Relaxed surfaces of Ba3BiO6 (P21/c)

Miller indices refer to the conventional cell with roughly a = 6.4 Å, b = 6.6 Å, c = 11.1 Å, beta = 125.0°. A slab's termination, or an adsorbate's site, needn't be the most stable one. Unless it was free, the lattice is the bulk crystal's, which may come from another functional.

A (11-3) slab (24 Ba, 8 Bi and 48 O atoms, net moment 7.3 μB), relaxed in r2SCAN with the first 34 atoms held:
80
Lattice="9.0606 0 0 0.2942 12.7502 0 0 0 29.2311" pbc="T T F"
O 9.004 5.118 12.117
O 2.173 3.208 12.465
Ba 2.352 6.241 12.809
O 2.297 10.293 12.878
Bi 0.152 3.219 13.024
Ba 4.682 3.219 13.024
Ba 6.748 6.289 12.958
Bi 0.299 9.594 13.024
Ba 4.829 9.594 13.024
Ba 2.616 0.149 13.089
Ba 7.013 0.197 13.238
O 7.362 8.895 13.169
O 7.191 3.231 13.582
O 0.36 1.32 13.93
O 1.004 8.037 14.268
O 4.372 5.446 14.389
O 5.314 11.641 14.501
O 9.027 10.767 14.73
O 0.613 4.211 14.842
O 3.982 1.621 14.963
O 4.625 8.337 15.301
O 6.855 6.427 15.649
Ba 7.034 9.461 15.993
O 6.685 0.762 16.062
Ba 2.369 9.508 16.142
Ba 0.156 0.063 16.208
Bi 4.687 0.063 16.208
Ba 0.304 6.438 16.208
Bi 4.834 6.438 16.208
Ba 7.298 3.369 16.273
Ba 2.634 3.416 16.422
O 2.983 12.114 16.353
O 2.813 6.45 16.766
O 5.043 4.539 17.114
O 9.062 2.537 8.325
O 8.978 3.846 8.524
O 0.415 10.036 8.759
O 4.377 1.846 8.994
O 6.859 12.679 9.45
O 6.695 7.055 9.685
Ba 9.348 12.71 9.717
Ba 6.679 2.81 9.784
O 2.612 5.765 9.763
Ba 9.156 6.341 9.82
Ba 2.297 3.05 9.891
Bi 4.68 6.359 9.864
Bi 4.582 0.055 9.992
Ba 7.242 9.675 10.127
O 2.801 12.652 10.205
Ba 2.541 9.745 10.267
O 4.937 10.788 10.543
O 5.24 4.708 10.929
O 8.768 2.116 11.216
O 0.574 8.332 11.284
O 4.272 7.63 11.415
O 8.766 11.151 11.692
O 4.929 0.972 11.778
O 9.117 8.686 17.453
O 5.575 11.257 17.539
O 0.714 2.027 17.816
O 4.412 1.325 17.947
O 5.278 7.542 18.015
O 8.806 4.949 18.302
O 0.343 11.62 18.688
O 2.479 9.756 19.026
Ba 2.739 12.663 18.965
Ba 7.099 12.733 19.104
Bi 0.403 9.602 19.239
Ba 2.689 6.607 19.34
Bi 0.306 3.299 19.367
Ba 4.891 3.316 19.411
Ba 7.367 6.847 19.447
O 7.351 2.602 19.546
O 2.373 3.893 19.468
Ba 4.992 9.698 19.514
O 7.481 9.728 19.781
O 0.608 7.811 20.237
O 4.865 12.371 20.472
O 5.068 5.812 20.707
O 4.984 7.12 20.906
